Relaxed crystal structures

YFeO3 (R-3c), relaxed in r2SCAN+U:
{"group": "R-3c", "cell": {"a": 5.487, "c": 13.034}, "sites": [["Y", "6a", 0, 0, 0.25], ["Fe", "6b", 0, 0, 0], ["O", "18e", 0.5976, 0, 0.25]]}
